Relaxed point defects in Bi3NbO7 (C2221)

Each is one defect in a periodic cell, named by the atoms that it adds and removes. Nearby atoms may have rearranged, and its site needn't be the most stable one. Unless it was free, the lattice is the bulk crystal's, which may come from another functional.

One interstitial Li atom (Bi18LiNb6O42, charge +1), loosely relaxed in r2SCAN:
67
Lattice="3.9405 -5.4571 -7.6116 3.9405 5.4571 -7.6116 7.8811 0 7.6116" pbc="T T T"
Bi 7.5 -0.109 -11.416
Nb 11.753 -0.036 -11.403
O 7.849 -1.533 -9.793
Bi 5.897 2.828 -9.636
Bi 5.775 -2.654 -9.491
O 11.82 -0.682 -9.488
O 7.796 1.71 -9.118
O 5.019 1.525 -8.018
O 6.264 -4.246 -7.883
O 10.193 1.195 -7.887
Nb 3.991 -0.032 -7.599
Bi 8.264 -0.05 -7.586
Nb 11.875 -0.033 -7.595
Li 7.789 2.752 -7.491
O 10.294 -1.336 -7.265
O 6.39 4.054 -7.289
O 5.384 -1.332 -7.226
O 7.818 1.531 -6.092
O 3.958 -3.879 -6.049
Bi 6.025 -2.79 -5.667
Bi 9.775 -2.849 -5.749
O 3.922 0.574 -5.685
O 11.799 0.579 -5.678
Bi 5.7 2.589 -5.682
O 7.928 -1.504 -5.622
Bi 10.043 2.635 -5.597
O 3.978 4.032 -5.554
O 2.746 -1.533 -4.198
O 10.62 -1.539 -4.167
O 6.694 3.886 -4.168
O 5.579 -1.279 -4.07
O 13.45 -1.302 -4.064
O 9.502 4.167 -4.071
Bi 7.51 -0.065 -3.798
Nb 3.86 -0.015 -3.772
Nb 11.753 -0.011 -3.779
O 13.359 1.231 -3.474
O 5.476 1.265 -3.483
O 6.442 -4.18 -3.414
O 9.418 -4.233 -3.445
O 2.513 1.317 -3.419
O 10.433 1.338 -3.398
O 7.9 -1.504 -2.189
O 11.713 3.978 -2.139
Bi 9.947 -2.638 -1.957
Bi 6.021 2.812 -1.964
Bi 5.86 -2.687 -1.88
O 11.827 -0.694 -1.878
O 3.95 -0.631 -1.876
O 11.787 -3.99 -1.793
O 7.825 1.469 -1.82
Bi 9.698 2.807 -1.829
O 9.051 -3.964 -0.372
O 5.177 1.467 -0.356
O 10.158 1.221 -0.271
Nb 3.99 0.018 0.014
Bi 0.379 0.058 0.007
Bi 8.242 0.062 0.002
O 10.238 -1.295 0.31
O 5.255 -1.451 0.395
O 9.317 4.102 0.384
O 7.939 1.577 1.607
Bi 9.771 -2.85 1.809
O 3.923 0.584 1.931
Bi 9.94 2.619 1.926
O 7.883 -1.527 2.001
Bi 7.472 -0.047 3.853
